Relaxed surfaces of Ag3Sc2V3O12 (Ia-3d)

Miller indices refer to the conventional cell with roughly a = 12.7 Å. A slab's termination, or an adsorbate's site, needn't be the most stable one. Unless it was free, the lattice is the bulk crystal's, which may come from another functional.

A (100) slab with AgSc6V7O28 beyond the crystal's formula (Ag22O112Sc20V28), relaxed in r2SCAN:
182
Lattice="12.6994 0 0 0 12.6994 0 0 0 30.0777" pbc="T T F"
O 0.806 0.396 7.166
O 7.09 12.32 7.201
O 11.863 5.933 7.265
O 5.994 6.651 7.321
O 8.793 1.589 7.988
O 3.944 4.873 7.993
O 10.075 7.908 7.958
O 2.561 11.205 8.019
Ag 7.843 6.132 8.174
V 8.02 0.086 8.406
V 4.807 6.314 8.444
V 10.906 6.417 8.433
V 1.73 12.682 8.395
O 3.76 7.697 8.628
O 2.925 1.337 8.685
O 9.646 5.092 8.708
O 9.264 11.486 8.697
Sc 9.672 3.081 8.909
Sc 3.012 3.388 8.875
Sc 9.352 9.442 8.919
Sc 3.415 9.647 8.894
Ag 11.271 12.253 9.032
Ag 4.902 0.581 9.098
O 11.508 2.507 9.303
O 1.158 3.835 9.305
O 7.515 8.875 9.296
O 5.213 10.287 9.358
O 6.954 0.351 9.805
O 0.638 12.402 9.775
O 5.648 5.983 9.911
O 11.841 6.694 9.854
V 0 3.17 10.344
V 6.379 9.563 10.37
O 8.984 2.654 10.723
O 3.708 3.724 10.702
O 10.054 9.025 10.727
O 2.687 10.032 10.714
O 10.837 0.599 11.315
O 1.906 5.808 11.318
O 8.264 6.899 11.294
O 4.498 12.123 11.348
O 0.725 1.986 11.363
O 12.005 4.364 11.369
O 5.683 8.371 11.396
O 7.135 10.741 11.369
Sc 12.608 6.391 11.677
Sc 6.482 0.023 11.817
Sc 6.285 6.349 11.802
Sc 0.13 12.697 11.78
Ag 3.351 1.628 11.947
V 9.599 1.591 11.936
V 3.133 4.809 11.926
V 9.486 7.904 11.925
V 3.256 11.115 11.935
Ag 9.405 4.771 11.962
Ag 3.04 7.941 11.957
Ag 9.696 11.096 11.966
O 12.157 10.803 12.344
O 5.808 1.919 12.367
O 6.924 4.446 12.4
O 0.555 8.275 12.35
O 8.376 0.533 12.506
O 4.375 5.838 12.527
O 10.728 6.883 12.526
O 2.02 12.176 12.478
O 10.223 2.612 13.157
O 2.517 3.782 13.152
O 8.85 8.895 13.165
O 3.881 10.112 13.17
V 6.358 3.18 13.384
V 0.009 9.537 13.352
Ag 0.027 3.226 13.509
Ag 6.373 9.513 13.539
O 12.209 0.583 13.786
O 0.504 5.769 13.776
O 6.865 6.951 13.817
O 5.893 12.116 13.814
O 3.789 1.233 14.436
O 7.613 2.584 14.414
O 5.107 3.757 14.439
O 2.574 7.582 14.437
O 11.456 8.969 14.412
O 1.273 10.122 14.379
O 10.103 11.467 14.411
O 8.94 5.126 14.456
Ag 1.626 0 15.032
Sc 3.175 3.175 15.039
Sc 9.525 3.175 15.039
V 1.511 6.349 15.027
Ag 4.724 6.35 15.046
Ag 11.091 6.358 14.996
Sc 3.175 9.525 15.039
Sc 9.525 9.525 15.039
V 11.167 12.694 15.017
V 4.839 0.001 15.051
V 7.882 6.356 15.06
Ag 7.959 12.691 15.082
O 10.109 1.224 15.621
O 1.243 2.592 15.639
O 2.561 5.117 15.641
O 3.775 11.467 15.641
O 11.436 3.766 15.664
O 8.946 7.582 15.667
O 5.077 8.927 15.698
O 7.593 10.08 15.665
O 5.846 0.581 16.301
O 6.841 5.767 16.292
O 0.456 6.934 16.264
O 12.184 12.098 16.26
Ag 12.676 9.536 16.538
Ag 6.323 3.124 16.568
V 12.692 3.17 16.693
V 6.341 9.512 16.726
O 3.833 2.568 16.926
O 8.826 3.738 16.92
O 2.469 8.937 16.908
O 10.199 10.154 16.913
O 1.975 0.512 17.551
O 10.673 5.817 17.572
O 4.33 6.873 17.599
O 8.321 12.166 17.552
O 12.125 1.904 17.678
O 0.542 4.431 17.711
O 6.892 8.246 17.734
O 5.794 10.774 17.728
Ag 9.644 1.579 18.116
Ag 2.999 4.722 18.131
V 9.45 4.759 18.142
V 3.093 7.934 18.142
Ag 9.353 7.954 18.112
Ag 3.31 11.108 18.121
V 3.217 1.54 18.152
V 9.563 11.145 18.153
Sc 0.065 0.001 18.276
Sc 12.567 6.327 18.261
Sc 6.22 6.352 18.298
Sc 6.441 12.658 18.401
O 7.044 1.986 18.708
O 5.625 4.363 18.714
O 1.852 6.926 18.73
O 11.914 8.308 18.708
O 0.666 10.678 18.682
O 4.443 0.542 18.76
O 8.212 5.751 18.763
O 10.785 12.15 18.784
O 2.642 2.625 19.376
O 10.065 3.696 19.355
O 3.662 9.017 19.364
O 8.995 10.024 19.351
V 6.35 3.18 19.734
V 12.67 9.486 19.708
O 0.702 0.367 20.166
O 7.209 12.356 20.223
O 12.095 5.998 20.272
O 5.711 6.647 20.302
O 1.137 8.762 20.719
O 5.192 2.514 20.773
O 7.541 3.843 20.775
O 11.535 10.174 20.782
Ag 1.448 5.769 20.98
Ag 7.778 6.796 21.046
Sc 3.338 2.961 21.203
Sc 9.377 3.269 21.168
Sc 2.935 9.403 21.184
Sc 9.697 9.607 21.159
O 9.403 1.257 21.37
O 3.425 5.013 21.393
O 9.785 7.563 21.381
O 2.589 11.352 21.449
V 1.543 0.036 21.634
V 8.143 12.632 21.645
V 11.029 6.264 21.671
V 4.62 6.367 21.683
Ag 11.206 0.218 21.904
O 2.406 1.477 22.084
O 10.257 4.761 22.09
O 3.788 7.844 22.059
O 8.974 11.141 22.119
O 7.186 0.417 22.813
O 0.356 12.398 22.757
O 5.544 5.953 22.912
O 11.959 6.729 22.876

A (100) slab with AgSc6V7O28 beyond the crystal's formula (Ag22O112Sc20V28), relaxed in r2SCAN:
182
Lattice="12.6994 0 0 0 12.6994 0 0 0 30.0777" pbc="T T F"
O 11.773 6.01 7.237
O 7.076 12.365 7.204
O 5.916 6.712 7.319
O 0.412 0.333 7.52
O 8.72 1.685 7.997
O 3.875 4.918 7.981
O 10.025 8.005 7.968
O 2.474 11.214 8.018
Ag 7.783 6.245 8.216
Ag 11.135 12.696 8.335
V 7.975 0.158 8.423
V 4.75 6.347 8.45
V 10.853 6.508 8.43
O 2.881 1.37 8.534
V 1.692 12.685 8.498
O 9.596 5.187 8.745
O 3.704 7.727 8.686
O 9.246 11.597 8.732
Sc 2.954 3.409 8.834
Sc 9.597 3.171 8.939
Sc 9.305 9.546 8.925
Sc 3.326 9.672 8.949
Ag 4.831 0.597 9.071
O 11.432 2.537 9.258
O 1.101 3.831 9.292
O 7.464 8.958 9.271
O 5.129 10.33 9.373
O 6.884 0.387 9.805
O 11.834 6.79 9.819
O 5.623 5.978 9.893
O 1.039 12.432 10.045
V 12.609 3.209 10.321
V 6.308 9.591 10.36
O 8.968 2.658 10.748
O 3.656 3.7 10.667
O 10.002 9.103 10.725
O 2.631 10.063 10.778
O 10.828 0.565 11.263
O 11.886 4.433 11.281
O 1.855 5.771 11.309
O 8.22 6.957 11.265
O 0.588 2.061 11.41
O 5.628 8.37 11.362
O 7.045 10.756 11.382
O 4.422 12.2 11.379
Sc 12.57 6.428 11.642
Sc 0.105 0.032 11.848
Sc 6.436 0.045 11.823
Sc 6.255 6.36 11.782
V 9.6 1.556 11.918
V 3.094 4.783 11.902
Ag 3.021 7.946 11.944
V 9.441 7.955 11.905
Ag 3.316 1.634 11.967
Ag 9.386 4.79 11.956
Ag 9.68 11.127 11.995
V 3.194 11.174 11.986
O 0.546 8.286 12.337
O 5.798 1.945 12.375
O 6.919 4.466 12.389
O 12.154 10.821 12.374
O 8.357 0.514 12.482
O 4.335 5.827 12.481
O 10.687 6.928 12.48
O 1.985 12.202 12.651
O 2.501 3.75 13.14
O 10.209 2.557 13.16
O 8.811 8.926 13.166
O 3.868 10.158 13.178
V 6.349 3.206 13.385
V 0 9.536 13.357
Ag 12.682 3.246 13.507
Ag 6.347 9.53 13.535
O 0.465 5.774 13.747
O 12.164 0.608 13.823
O 6.857 6.946 13.798
O 5.893 12.127 13.828
O 7.595 2.611 14.434
O 5.088 3.793 14.415
O 8.965 5.121 14.411
O 2.561 7.581 14.411
O 11.436 8.956 14.391
O 1.255 10.092 14.414
O 10.089 11.477 14.439
O 3.821 1.241 14.475
Sc 3.175 3.175 15.039
Sc 9.525 3.175 15.039
V 1.492 6.348 14.994
Ag 4.715 6.339 14.981
V 7.9 6.347 15.02
Ag 11.092 6.374 14.969
Sc 3.175 9.525 15.039
Sc 9.525 9.525 15.039
Ag 1.635 0.011 15.097
V 4.857 0.001 15.084
V 11.149 0.003 15.057
Ag 7.957 12.675 15.109
O 11.454 3.739 15.644
O 2.529 5.109 15.603
O 8.96 7.572 15.639
O 10.084 1.229 15.667
O 1.262 2.557 15.662
O 5.095 8.957 15.664
O 7.613 10.093 15.687
O 3.789 11.468 15.667
O 0.456 6.922 16.25
O 5.885 0.576 16.331
O 6.885 5.742 16.255
O 12.192 12.103 16.28
Ag 0.003 9.519 16.543
Ag 6.367 3.104 16.57
V 0.001 3.143 16.693
V 6.35 9.513 16.721
O 3.849 2.6 16.937
O 8.84 3.793 16.918
O 2.482 8.892 16.9
O 10.239 10.123 16.912
O 4.364 6.847 17.426
O 2.014 0.523 17.597
O 10.692 5.836 17.595
O 8.362 12.121 17.598
O 12.13 1.883 17.688
O 0.552 4.404 17.703
O 6.895 8.228 17.704
O 5.804 10.763 17.741
Ag 9.663 1.56 18.121
Ag 3.034 4.715 18.111
V 3.155 7.876 18.092
Ag 9.369 7.922 18.083
Ag 3.328 11.103 18.134
V 3.256 1.566 18.176
V 9.449 4.794 18.16
Sc 6.244 6.317 18.23
V 9.608 11.094 18.172
Sc 12.613 6.305 18.254
Sc 0.094 12.689 18.296
Sc 6.479 12.621 18.436
O 5.761 4.289 18.667
O 1.928 6.849 18.699
O 12.005 8.293 18.696
O 0.722 10.679 18.716
O 4.494 0.579 18.769
O 7.163 1.917 18.796
O 8.221 5.785 18.815
O 10.829 12.092 18.813
O 10.081 3.692 19.33
O 3.718 8.986 19.3
O 2.693 2.65 19.411
O 9.047 9.946 19.352
V 0.042 9.459 19.718
V 6.44 3.141 19.757
O 5.31 6.618 20.033
O 0.726 0.372 20.185
O 12.165 5.963 20.272
O 7.215 12.259 20.259
O 1.221 8.719 20.705
O 5.249 2.519 20.786
O 7.617 3.813 20.82
O 11.585 10.091 20.807
Ag 1.519 5.753 21.007
Sc 9.452 3.179 21.139
Sc 3.023 9.377 21.129
Sc 3.395 2.94 21.244
Sc 9.744 9.503 21.153
O 9.453 1.163 21.333
O 9.803 7.452 21.345
O 2.646 11.323 21.391
O 3.469 4.979 21.544
V 1.599 0.002 21.628
V 4.658 6.364 21.58
V 8.196 12.541 21.648
V 11.075 6.192 21.655
Ag 7.914 6.353 21.743
Ag 11.266 0.104 21.861
O 2.474 1.432 22.097
O 10.329 4.665 22.08
O 3.875 7.835 22.06
O 9.024 11.044 22.109
O 5.938 6.017 22.558
O 7.276 0.339 22.841
O 0.433 12.337 22.759
O 11.973 6.684 22.873

A (100) slab with AgSc6V7O28 beyond the crystal's formula (Ag22O112Sc20V28, net moment 0.6 μB), relaxed in r2SCAN:
182
Lattice="12.6994 0 0 0 12.6994 0 0 0 30.0777" pbc="T T F"
O 7.055 12.375 7.2
O 11.698 5.954 7.253
O 5.89 6.747 7.298
O 0.4 0.321 7.524
O 8.698 1.694 7.999
O 3.878 4.923 7.977
O 9.978 7.988 7.968
O 2.465 11.203 8.021
Ag 11.114 0.015 8.342
V 7.955 0.163 8.419
V 4.747 6.349 8.445
Ag 7.711 6.324 8.363
V 10.805 6.495 8.449
O 2.87 1.371 8.519
V 1.685 12.68 8.496
O 3.696 7.707 8.722
O 9.224 11.599 8.723
Sc 2.938 3.404 8.819
O 9.531 5.202 8.805
Sc 9.573 3.175 8.948
Sc 9.289 9.552 8.921
Sc 3.31 9.669 8.962
Ag 4.821 0.608 9.069
O 11.412 2.545 9.247
O 1.088 3.829 9.27
O 7.452 8.945 9.258
O 5.116 10.321 9.365
O 6.871 0.386 9.806
O 11.811 6.798 9.814
O 5.701 5.968 9.85
O 1.044 12.435 10.049
V 12.594 3.214 10.306
V 6.295 9.582 10.353
O 3.642 3.697 10.648
O 9.991 9.111 10.72
O 8.954 2.647 10.752
O 2.622 10.067 10.785
O 10.828 0.568 11.258
O 11.871 4.439 11.264
O 1.837 5.757 11.299
O 8.212 6.969 11.259
O 5.615 8.357 11.344
O 0.573 2.069 11.395
O 7.031 10.746 11.372
O 4.421 12.195 11.377
Sc 12.559 6.43 11.637
Sc 0.106 0.04 11.849
Sc 6.434 0.04 11.825
Sc 6.259 6.359 11.794
V 9.596 1.549 11.92
V 3.08 4.775 11.888
V 9.434 7.965 11.904
Ag 3.324 1.634 11.965
Ag 9.389 4.789 11.955
Ag 3.011 7.946 11.95
Ag 9.688 11.13 11.998
V 3.191 11.179 11.991
O 0.54 8.285 12.326
O 5.799 1.943 12.374
O 6.92 4.466 12.383
O 4.33 5.825 12.436
O 12.158 10.826 12.369
O 8.356 0.502 12.484
O 10.677 6.934 12.474
O 1.985 12.213 12.656
O 2.5 3.747 13.137
O 10.205 2.554 13.159
O 8.802 8.931 13.166
O 3.868 10.162 13.18
V -0.001 9.538 13.35
V 6.347 3.207 13.382
Ag 12.683 3.251 13.505
Ag 6.341 9.536 13.536
O 0.456 5.778 13.741
O 12.157 0.61 13.823
O 6.853 6.942 13.793
O 5.893 12.126 13.83
O 7.594 2.614 14.431
O 5.084 3.8 14.405
O 8.966 5.121 14.408
O 2.561 7.579 14.407
O 11.431 8.96 14.377
O 1.255 10.088 14.407
O 10.09 11.478 14.445
O 3.832 1.245 14.482
Sc 3.175 3.175 15.039
Sc 9.525 3.175 15.039
V 1.488 6.348 14.989
Ag 4.712 6.339 14.974
V 7.9 6.345 15.018
Ag 11.092 6.378 14.964
Sc 3.175 9.525 15.039
Sc 9.525 9.525 15.039
Ag 1.638 0.011 15.103
V 4.862 0.001 15.089
V 11.149 0.005 15.06
Ag 7.958 12.671 15.113
O 11.455 3.736 15.647
O 2.518 5.105 15.596
O 8.96 7.571 15.633
O 10.083 1.229 15.67
O 1.266 2.55 15.673
O 5.095 8.961 15.671
O 7.619 10.09 15.701
O 3.789 11.47 15.67
O 0.457 6.923 16.248
O 5.894 0.572 16.336
O 6.893 5.74 16.255
O 12.196 12.108 16.285
Ag 0.008 9.513 16.542
Ag 6.366 3.098 16.573
V 0.002 3.142 16.695
V 6.351 9.512 16.728
O 3.849 2.602 16.941
O 8.844 3.796 16.919
O 2.481 8.887 16.897
O 10.247 10.119 16.911
O 4.364 6.836 17.421
O 2.02 0.525 17.642
O 10.693 5.848 17.594
O 8.372 12.116 17.603
O 12.13 1.884 17.695
O 0.551 4.406 17.704
O 6.892 8.223 17.709
O 5.81 10.764 17.751
Ag 9.66 1.561 18.122
Ag 3.026 4.715 18.112
V 3.159 7.871 18.086
Ag 9.361 7.919 18.08
Ag 3.339 11.104 18.128
V 3.27 1.575 18.19
V 9.453 4.8 18.157
Sc 6.244 6.31 18.229
V 9.615 11.084 18.174
Sc 12.615 6.31 18.253
Sc 0.091 12.69 18.283
Sc 6.49 12.619 18.441
O 5.777 4.28 18.683
O 1.929 6.854 18.7
O 12.018 8.303 18.706
O 0.735 10.693 18.733
O 4.513 0.593 18.779
O 7.178 1.911 18.814
O 8.221 5.782 18.82
O 10.837 12.08 18.819
O 10.095 3.703 19.326
O 3.728 8.983 19.293
O 2.708 2.653 19.43
O 9.059 9.938 19.358
V 0.055 9.467 19.725
V 6.455 3.135 19.771
O 5.305 6.614 20.029
O 0.648 0.382 20.227
O 12.178 5.964 20.272
O 7.238 12.251 20.264
O 1.234 8.728 20.713
O 5.262 2.52 20.807
O 7.637 3.804 20.831
O 11.597 10.104 20.82
Ag 1.529 5.741 21.009
Sc 9.477 3.174 21.129
Sc 3.04 9.38 21.116
Sc 9.76 9.497 21.156
O 9.518 1.147 21.272
Sc 3.411 2.946 21.258
O 9.825 7.45 21.355
O 2.654 11.342 21.356
V 1.602 0.001 21.632
O 3.479 4.979 21.558
V 4.665 6.369 21.581
V 8.244 12.554 21.628
Ag 11.338 0.026 21.715
V 11.094 6.187 21.659
Ag 7.935 6.334 21.736
O 2.472 1.427 22.1
O 10.351 4.655 22.078
O 3.885 7.846 22.057
O 9.071 11.061 22.11
O 5.95 6.029 22.553
O 7.351 0.396 22.824
O 0.46 12.302 22.78
O 11.995 6.674 22.877
